Relaxed structures: amorphous Sc44Ta31Hf25 oxide

A learned potential made each cell by melting and quenching, and DFT then relaxed it at 0 K.

A cell of the glass, with its volume free (Hf8O66Sc15Ta11), relaxed in r2SCAN+rVV10:
100
Lattice="10.8443 0 0 0 10.8443 0 0 0 10.8443" pbc="T T T"
Hf 1.93 3.24 0.226
O 3.266 1.675 0.345
O 7.593 4.677 0.536
Ta 3.407 6.989 0.499
O 10.749 3.769 0.637
O 9.547 10.538 0.622
O 5.114 6.056 0.734
Ta 7.824 0.372 0.856
O 1.648 7.485 1.095
Hf 0.472 9.314 1.125
Hf 10.257 1.86 1.154
O 5.786 0.522 1.427
O 7.21 7.343 1.55
O 4.208 8.268 1.708
O 4.926 3.184 1.817
O 8.242 1.836 2.11
Sc 6.88 3.729 2.096
O 0.435 0.368 2.184
O 10.049 8.121 2.338
O 2.153 3.507 2.36
O 7.715 9.967 2.392
O 3.369 6 2.746
Sc 5.395 6.986 2.654
O 0.213 5.566 2.945
Ta 8.302 8.165 2.885
Ta 3.923 4.055 3.115
Sc 1.634 7.101 3.077
O 1.517 9.179 3.105
O 10.495 2.581 3.299
O 5.678 5.038 3.365
Sc 5.853 10.473 3.443
O 7.868 3.739 3.856
Ta 0.702 4.087 3.853
O 6.302 8.497 3.934
O 7.948 6.524 3.955
Ta 0.871 10.737 4.008
O 7.004 0.994 4.372
Hf 8.726 2.006 4.386
O 2.259 0.951 4.52
O 4.364 2.892 4.568
O 2.413 4.367 4.744
O 9.937 0.297 4.777
O 9.01 8.521 4.763
O 0.972 7.067 4.91
Sc 6.811 4.902 5.125
Sc 9.869 6.596 5.063
O 4.792 10.646 5.09
O 10.482 4.575 5.376
Hf 7.105 7.836 5.722
O 5.587 6.448 5.825
O 1.031 9.776 5.767
Sc 5.875 1.365 6.012
Ta 3.16 3.146 6.208
Sc 3.072 10.717 6.172
O 8.702 2.563 6.289
O 6.111 3.461 6.427
O 8.263 5.985 6.364
O 7.757 9.669 6.465
Hf 9.765 9.841 6.479
O 1.447 2.624 6.593
Sc 1.532 7.87 6.618
O 4.004 1.566 6.858
O 10.248 7.827 6.87
Sc 9.399 4.299 7.128
O 3.313 8.902 7.147
O 2.657 6.378 7.207
O 5.938 8.471 7.366
Sc 4.517 7.025 7.516
O 3.807 4.247 7.59
O 6.792 0.718 7.688
O 9.971 0.512 7.784
O 2.074 0.175 8.084
Hf 5.787 3.927 8.333
Sc 0.77 1.753 8.449
Sc 8.473 1.773 8.399
Ta 7.017 9.644 8.441
O 0.056 5.722 8.498
O 10.096 3.12 8.584
O 7.782 3.825 8.567
O 1.102 8.377 8.608
O 8.839 9.042 8.555
Sc 2.034 5.231 8.694
O 5.711 5.842 8.856
Ta 10.085 7.491 8.928
O 1.936 3.312 9.103
Ta 2.65 9.519 9.063
O 4.419 10.423 9.478
O 8.673 6.287 9.592
O 3.592 7.698 9.596
O 5.462 2.509 9.702
O 6.645 8.387 9.843
O 6.973 0.116 10.026
Sc 9.179 4.25 10.172
Hf 6.83 6.524 10.509
Ta 4.853 1.009 10.626
O 0.738 1.566 10.558
O 8.696 1.995 10.569
O 10.389 8.16 10.589
O 2.611 5.226 10.693
O 1.957 9.864 10.748

A cell of the glass, with its volume free (Hf9O68Sc15Ta11), relaxed in r2SCAN+rVV10:
103
Lattice="11.063 0 0 0 11.063 0 0 0 11.063" pbc="T T T"
O 6.408 1.915 0.043
Ta 0.765 6.33 0.117
O 8.74 8.375 0.181
Ta 3.461 5.382 0.315
O 0.965 1.997 0.478
O 10.264 5.282 0.473
O 9.009 2.722 0.649
Ta 1.241 9.726 0.7
Hf 4.492 0.743 0.764
O 4.675 4.15 0.967
O 4.567 6.812 1.106
O 0.204 7.917 1.21
O 7.923 6.243 1.428
O 2.792 8.821 1.382
Ta 7.757 1.457 1.511
O 2.135 6.147 1.624
Sc 8.876 4.457 2.008
O 0.411 10.786 1.99
Hf 9.383 7.519 2.071
O 5.985 0.748 2.161
O 2.999 0.968 2.241
Ta 1.167 1.592 2.346
O 7.436 3.089 2.542
O 10.712 3.093 2.63
O 8.791 0.579 2.828
Sc 3.433 7.244 2.83
O 8.76 9.052 3.101
O 9.643 5.944 3.291
O 4.741 2.953 3.541
O 1.857 2.766 3.757
Ta 9.893 10.408 3.84
O 3.092 5.473 3.908
Sc 4.994 0.924 4.008
O 0.068 0.967 3.956
O 0.103 8.923 4.035
O 2.886 8.789 4.085
O 5.343 10.039 4.134
O 7.086 5.362 4.313
Sc 6.686 3.396 4.408
O 4.883 7.257 4.395
Ta 3.348 3.794 4.496
Ta 10.611 2.913 4.58
O 8.817 3.324 4.837
O 0.053 4.569 5.215
Sc 9.016 5.517 5.255
O 6.328 1.634 5.379
Ta 1.497 8.895 5.378
Ta 4.769 8.913 5.426
O 3.776 0.967 5.578
O 9.246 10.527 5.594
O 4.869 4.187 5.805
Hf 5.84 6.07 5.793
O 1.126 10.605 5.914
O 9.121 7.392 6.104
O 2.381 3.461 6.195
O 6.403 8.049 6.188
O 0.051 2.072 6.338
O 3.155 8.748 6.512
Sc 2.154 1.367 6.551
Sc 8.167 9.024 6.636
O 7.387 5.207 6.748
O 0.924 7.617 6.687
O 5.35 10.191 6.977
Sc 5.293 1.293 7.07
Sc 10.629 0.13 7.297
Sc 0.587 4.06 7.269
O 4.369 6.324 7.265
O 9.94 5.153 7.407
Sc 3.621 4.442 7.597
O 1.925 5.425 7.85
Hf 10.318 7.139 7.799
O 9.93 9.166 7.925
O 3.501 2.048 8.046
Sc 2.781 7.323 8.038
O 1.329 0.428 8.238
O 6.564 3.096 8.49
Hf 8.1 4.67 8.493
O 9.218 0.485 8.611
O 7.52 9.282 8.597
O 6.157 0.555 8.812
O 3.901 8.932 8.916
Ta 5.66 9.752 8.907
O 0.849 2.977 9.011
O 8.588 6.63 9.028
O 9.228 3.211 9.206
Sc 7.879 1.645 9.487
O 0.26 7.059 9.529
Hf 2.139 1.579 9.635
O 4.081 4.763 9.581
Hf 9.157 9.851 9.855
O 5.916 7.993 10.055
O 6.95 4.973 10.229
O 2.685 6.989 10.246
Hf 5.514 3.495 10.254
O 0.032 9.827 10.346
O 3.887 2.123 10.583
Hf 7.433 6.919 10.646
Sc 10.72 3.37 10.656
O 5.118 10.247 10.807
O 1.637 4.611 10.884
Sc 4.082 8.379 10.91
O 2.471 10.922 10.89
O 8.32 0.207 11.061

A cell of the glass, with its volume free (Hf9O67Sc16Ta10), relaxed in r2SCAN+rVV10:
102
Lattice="10.8652 0 0 0 10.8652 0 0 0 10.8652" pbc="T T T"
O 6.597 3.901 0.008
O 0.755 6.033 0.039
O 6.511 6.79 0.04
O 1.443 0.966 0.126
O 2.688 3.226 0.141
O 7.273 1.478 0.215
O 3.71 10.216 0.414
O 3.598 7.653 0.607
O 9.093 8.678 0.593
O 9.988 0.192 0.83
Sc 4.888 5.916 0.828
O 0.823 8.499 1.008
O 4.525 1.871 1.349
O 2.851 5.405 1.311
Hf 7.318 8.121 1.405
Ta 6.269 2.63 1.502
O 9.429 2.838 1.536
Sc 10.014 4.804 1.723
Ta 1.678 6.953 1.659
Hf 0.302 1.653 1.964
O 4.896 4.209 2.025
Hf 4.157 9.141 2.034
Ta 10.241 9.408 2.004
Ta 3.037 3.458 2.086
O 0.939 3.674 2.131
O 6.06 9.6 2.157
O 8.331 6.555 2.392
O 5.675 7.011 2.493
O 7.265 4.02 2.654
O 0.416 6.165 2.739
O 0.756 10.57 2.718
O 7.059 1.537 2.829
O 2.331 1.806 2.779
O 8.521 9.469 2.906
O 2.671 7.87 3.052
Ta 6.74 5.688 3.406
O 3.419 10.209 3.547
O 10.252 1.665 3.741
O 10.755 8.442 3.709
Sc 8.551 2.754 3.756
O 9.678 4.538 3.783
Sc 7.101 10.554 3.781
O 2.787 4.271 3.951
Sc 9.796 6.684 4.334
Hf 1.663 9.277 4.261
O 4.661 2.448 4.383
Sc 3.244 1.098 4.529
Sc 0.723 4.259 4.451
O 5.412 5.208 4.71
O 7.745 6.247 4.832
O 6.132 9.464 5
O 8.076 1.071 5.166
O 1.491 0.202 5.296
Ta 4.111 4.067 5.441
O 0.518 5.968 5.455
Sc 10.434 0.985 5.659
O 7.837 3.689 5.681
O 0.364 2.924 5.867
O 2.093 8.547 6.114
O 9.186 7.35 6.229
O 3.934 0.001 6.337
O 3.085 2.466 6.416
O 3.152 5.252 6.517
O 10.312 9.926 6.514
Sc 8.06 5.564 6.733
Ta 7.588 2.163 6.755
Sc 5.689 9.679 6.796
O 5.433 3.327 6.98
Sc 1.738 6.688 6.964
O 9.322 1.754 7.24
Sc 2.031 10.344 7.179
O 6.182 0.821 7.264
Ta 4.373 1.587 7.481
Ta 9.454 8.632 7.558
O 7.465 9.004 7.636
Sc 10.848 3.114 7.794
O 9.511 4.757 7.845
O 0.895 1.094 7.916
O 6.543 5.831 8.05
O 0.117 7.513 8.101
O 4.868 8.555 8.437
O 7.514 2.991 8.563
O 1.055 4.661 8.612
O 3.461 0.356 8.725
O 2.564 6.928 8.946
Hf 5.84 4.126 8.962
O 8.663 7.262 8.996
Hf 6.631 7.719 9.087
O 1.455 9.737 9.118
O 9.531 10.201 9.128
O 4.567 2.46 9.251
Hf 10.196 5.979 9.295
Ta 0.254 0.363 9.561
O 10.231 2.142 9.669
Sc 3.233 8.688 9.685
O 4.404 5.206 9.867
Hf 2.383 5.175 9.967
Sc 8.594 3.041 10.419
O 6.82 9.235 10.482
Hf 3.409 1.248 10.596
Sc 8.218 10.566 10.625
O 9.235 4.916 10.709

A cell of the glass, with its volume free (Hf8O66Sc15Ta11), relaxed in r2SCAN+rVV10:
100
Lattice="10.7635 0 0 0 10.7635 0 0 0 10.7635" pbc="T T T"
O 0.535 0.016 0.098
O 8.262 1.1 0.172
O 10.456 7.882 0.208
O 10.575 5.075 0.299
O 7.719 8.058 0.399
Ta 6.45 4.665 0.527
O 4.287 1.47 0.556
O 2.15 2.499 0.696
O 2.725 7.083 0.936
Hf 1.304 8.779 0.928
O 4.318 4.147 1.051
O 6.681 2.889 1.261
O 5.357 8.465 1.324
Sc 0.474 3.511 1.443
O 7.88 5.681 1.4
O 2.958 10.099 1.383
O 6.403 0.186 1.625
Sc 9.944 6.43 1.669
Ta 3.551 5.884 2.017
O 10.044 1.92 2.077
Ta 3.517 2.61 2.118
O 5.525 5.972 2.081
Ta 4.703 10.158 2.096
Hf 7.898 1.467 2.212
Hf 7.023 7.485 2.154
O 2.265 4.449 2.462
O 0.696 7.53 2.594
O 0.622 10.003 2.614
O 4.313 1.152 3.034
O 10.155 4.741 2.96
O 9.005 7.651 3.129
O 1.828 2.067 3.256
O 9.072 0.003 3.416
Ta 0.201 1.052 3.535
O 7.95 3.044 3.475
O 3.36 6.679 3.715
O 4.34 9.438 3.719
O 4.181 3.454 3.906
Ta 10.589 8.706 3.871
O 6.926 8.754 3.962
O 6.778 0.907 4.085
O 7.361 5.49 4.195
Ta 8.899 4.323 4.36
O 10.315 2.528 4.671
Sc 5.118 1.778 4.839
Sc 2.262 3.784 4.756
Ta 7.874 10.426 4.975
O 0.369 10.574 5.019
Sc 7.863 7.226 5.18
O 0.884 7.868 5.187
O 1.149 5.284 5.323
Sc 5.168 8.742 5.356
O 9.177 8.899 5.449
Sc 5.657 4.956 5.482
Ta 2.542 6.706 5.494
O 9.4 6.027 5.621
O 5.951 6.991 5.71
O 3.676 5.163 5.917
O 3.859 0.824 6.059
O 5.955 2.992 6.105
O 1.601 2.516 6.217
O 8.538 3.621 6.213
O 3.452 8.202 6.2
O 8.846 0.639 6.299
O 6.479 9.979 6.275
Hf 10.186 2.499 6.748
Sc 10.455 9.926 6.984
Ta 2.371 1.017 7.131
Hf 10.736 6.211 7.083
O 1.822 9.999 7.203
O 1.953 6.58 7.422
O 6.169 5.072 7.451
O 0.045 4.218 7.773
O 10.615 8.137 7.833
O 0.3 1.055 7.923
Hf 7.002 3.266 7.855
Sc 2.518 8.359 8.182
Sc 7.152 10.275 8.167
O 6.634 1.393 8.41
Sc 4.546 5.807 8.376
O 8.987 2.595 8.486
O 7.284 8.235 8.55
O 4.364 7.78 8.719
O 3.049 1.502 8.809
O 9.513 6.105 8.761
O 9.146 10.121 8.75
O 3.115 4.754 9.075
Sc 9.156 8.06 9.411
Ta 9.75 4.295 9.478
O 5.641 3.361 9.643
Hf 9.897 0.963 9.835
O 5.8 10.168 9.75
Sc 3.629 3.211 9.933
O 7.896 4.333 9.908
O 2.255 9.236 9.911
Hf 5.898 8.186 10.003
O 5.674 6.046 10.164
O 10.674 2.782 10.336
Sc 2.485 0.439 10.516
Sc 6.201 1.337 10.451

A cell of the glass, with its volume free (Hf9O68Sc15Ta11), relaxed in r2SCAN+rVV10:
103
Lattice="10.9107 0 0 0 10.9107 0 0 0 10.9107" pbc="T T T"
O 5.89 5.454 0.091
O 7.415 0.94 0.257
O 10.562 2.309 0.266
O 0.574 4.95 0.329
O 1.538 10.415 0.511
Sc 3.423 9.685 0.554
O 3.285 5.01 0.749
O 5.529 2.972 0.868
Hf 8.22 9.951 0.874
Sc 9.707 4.037 1.078
Sc 0.094 0.574 1.322
Ta 5.761 1.013 1.292
Hf 4.284 6.677 1.414
Ta 6.782 4.413 1.57
O 8.338 5.554 1.624
O 8.675 8.165 1.639
O 6.369 10.109 1.778
Hf 1.695 4.764 2.019
O 8.144 3.033 2.093
O 4.153 8.553 2.09
O 3.97 0.468 2.198
O 2.073 2.778 2.217
O 6.088 6.284 2.366
O 9.524 10.57 2.389
O 2.27 6.72 2.496
O 10.728 4.428 2.742
Ta 7.765 7.163 2.868
O 1.067 0.29 3.116
O 6.349 1.443 3.067
Ta 2.626 1.372 3.401
O 9.888 2.012 3.484
O 6.394 4.012 3.493
O 4.007 5.283 3.526
Sc 4.95 9.673 3.53
Ta 7.861 2.343 3.918
O 6.764 8.467 3.887
O 4.087 2.538 4.228
O 8.831 6.509 4.196
Hf 10.212 0.107 4.281
Ta 2.671 6.661 4.379
Hf 10.842 3.518 4.538
O 1.551 4.941 4.538
O 3.773 8.18 4.648
O 3.314 10.823 4.571
O 8.264 0.64 4.795
Ta 4.956 4.197 4.824
O 8.727 3.814 4.895
O 1.56 2.134 4.961
O 9.501 9.261 5.069
O 5.685 10.535 5.268
O 1.32 7.591 5.386
Sc 7.473 9.718 5.36
O 6.527 2.566 5.554
Sc 4.623 1.153 5.766
O 6.152 5.563 5.83
O 0.705 10.431 5.825
Sc 8.364 5.647 5.898
O 3.581 5.695 5.957
Sc 2.759 9.414 6.046
O 10.267 1.994 6.07
O 10.563 4.604 6.334
Hf 10.712 8.494 6.493
O 4.567 3.432 6.602
Sc 1.731 4.88 6.763
Hf 1.112 1.243 6.931
O 9.29 7.111 6.94
O 3.103 0.428 6.989
O 7.287 9.111 7.195
Ta 5.007 6.393 7.325
O 4.113 8.026 7.316
Ta 6.375 2.806 7.503
Ta 9.64 3.237 7.494
O 8.004 4.358 7.521
O 1.596 3.118 7.594
O 1.528 8.898 7.656
O 5.367 1.274 7.918
O 8.034 2.011 8.152
O 1.384 6.175 8.19
O 6.64 6.784 8.25
O 9.918 9.205 8.302
O 10.422 1.727 8.496
Ta 8.239 8.223 8.516
O 3.942 5.772 8.721
O 5.854 4.002 8.837
O 1.55 0.778 8.947
Hf 3.623 0.729 9.022
O 10.39 4.158 8.979
Hf 2.697 7.66 8.972
O 3.087 9.699 9.418
Sc 7.43 5.247 9.513
Sc 1.042 2.749 9.616
O 8.94 6.608 9.582
Sc 0.671 9.842 9.611
Sc 10.906 6.161 9.681
O 3.14 2.586 9.82
Sc 8.916 1.647 10.038
O 0.992 7.878 10.107
O 7.639 9.059 10.054
Sc 4.378 4.094 10.266
O 9.828 10.735 10.646
O 4.675 0.325 10.706
O 8.08 3.756 10.666
O 3.796 7.656 10.686

A cell of the glass, with its volume free (Hf9O68Sc15Ta11), relaxed in r2SCAN+rVV10:
103
Lattice="10.8232 0 0 0 10.8232 0 0 0 10.8232" pbc="T T T"
O 9.97 3.297 0.026
O 1.699 5.766 0.107
O 9.505 0.586 0.434
O 1.493 2.309 0.402
O 7.539 2.443 0.408
O 7.644 7.516 0.384
Sc 3.285 6.909 0.735
O 4.872 8.316 0.677
O 6.999 10.413 0.948
Sc 0.654 4.341 1.038
O 9.614 5.653 1.079
Sc 6.111 6.367 1.213
Hf 0.559 8.512 1.257
Ta 8.502 3.818 1.405
O 3.971 0.115 1.494
O 3.492 3.432 1.531
O 1.472 10.254 1.489
O 9.402 8.941 1.609
Hf 5.502 9.679 2.067
O 7.34 5.207 2.277
O 4.413 5.943 2.275
O 2.361 7.801 2.256
Sc 7.929 0.768 2.402
O 10.133 3.501 2.471
Hf 8.737 7.257 2.652
O 0.019 7.23 2.762
O 6.488 7.794 2.772
O 7.766 2.763 2.902
O 1.487 4.704 2.88
Sc 2.66 0.005 3.096
Ta 3.433 4.466 3.126
O 6.476 10.742 3.538
O 9.429 0.374 3.595
O 4.097 9.337 3.613
O 5.073 3.801 3.859
O 1.187 1.301 3.978
Hf 1.591 7.511 4.034
O 9.091 5.453 4.088
Sc 7.129 4.209 4.204
Sc 5.116 7.161 4.162
O 1.052 9.497 4.211
Hf 10.658 4.236 4.253
O 8.937 8.18 4.311
O 3.24 6.099 4.381
O 4.071 1.193 4.583
Ta 10.815 0.177 4.782
O 2.739 3.666 4.871
O 6.367 5.868 5.101
O 0.59 6.008 5.115
Sc 5.184 10.268 5.112
Ta 4.442 2.757 5.58
O 6.471 2.811 5.659
O 9.759 3.078 5.67
Sc 9.483 7.022 5.724
O 5.048 8.265 5.749
O 2.323 7.516 5.996
Ta 2.447 5.468 6.234
O 9.073 0.197 6.292
O 7.658 7.965 6.532
O 0.892 0.208 6.595
O 4.145 4.633 6.642
Sc 7.75 1.738 6.735
O 6.596 10.71 6.681
O 8.74 5.398 6.78
O 3.897 10.246 6.775
O 1.126 4.328 6.894
O 10.054 8.64 7.007
Hf 6.83 6.117 7.056
O 4.386 1.947 7.242
Hf 3.672 8.304 7.29
Ta 8.172 9.575 7.335
Hf 10.1 3.914 7.551
O 5.164 6.997 7.977
Ta 0.39 9.967 7.995
O 2.704 6.23 8.068
Hf 5.013 0.249 8.234
O 8.38 3.048 8.186
O 6.285 4.538 8.236
O 1.674 8.647 8.161
O 10.731 2.195 8.545
O 6.603 1.485 8.659
Sc 4.357 5.013 8.767
O 7.7 6.892 8.825
O 9.413 10.19 8.836
O 7.01 9.522 8.942
O 10.319 5.525 8.974
O 4.301 9.286 9.107
O 2.772 3.778 9.316
Sc 1.161 6.855 9.309
Ta 6.951 3.159 9.51
Sc 5.847 7.969 9.646
O 1.079 0.001 9.654
O 3.745 0.96 9.748
Ta 8.958 6.364 10.109
O 5.143 3.347 10.184
Ta 10.782 1.578 10.301
O 10.293 7.837 10.256
O 4.893 6.116 10.401
O 7.729 4.805 10.509
Ta 3.385 2.649 10.573
O 2.071 8.251 10.598
Sc 8.503 9.677 10.724
Sc 2.902 10.121 10.723
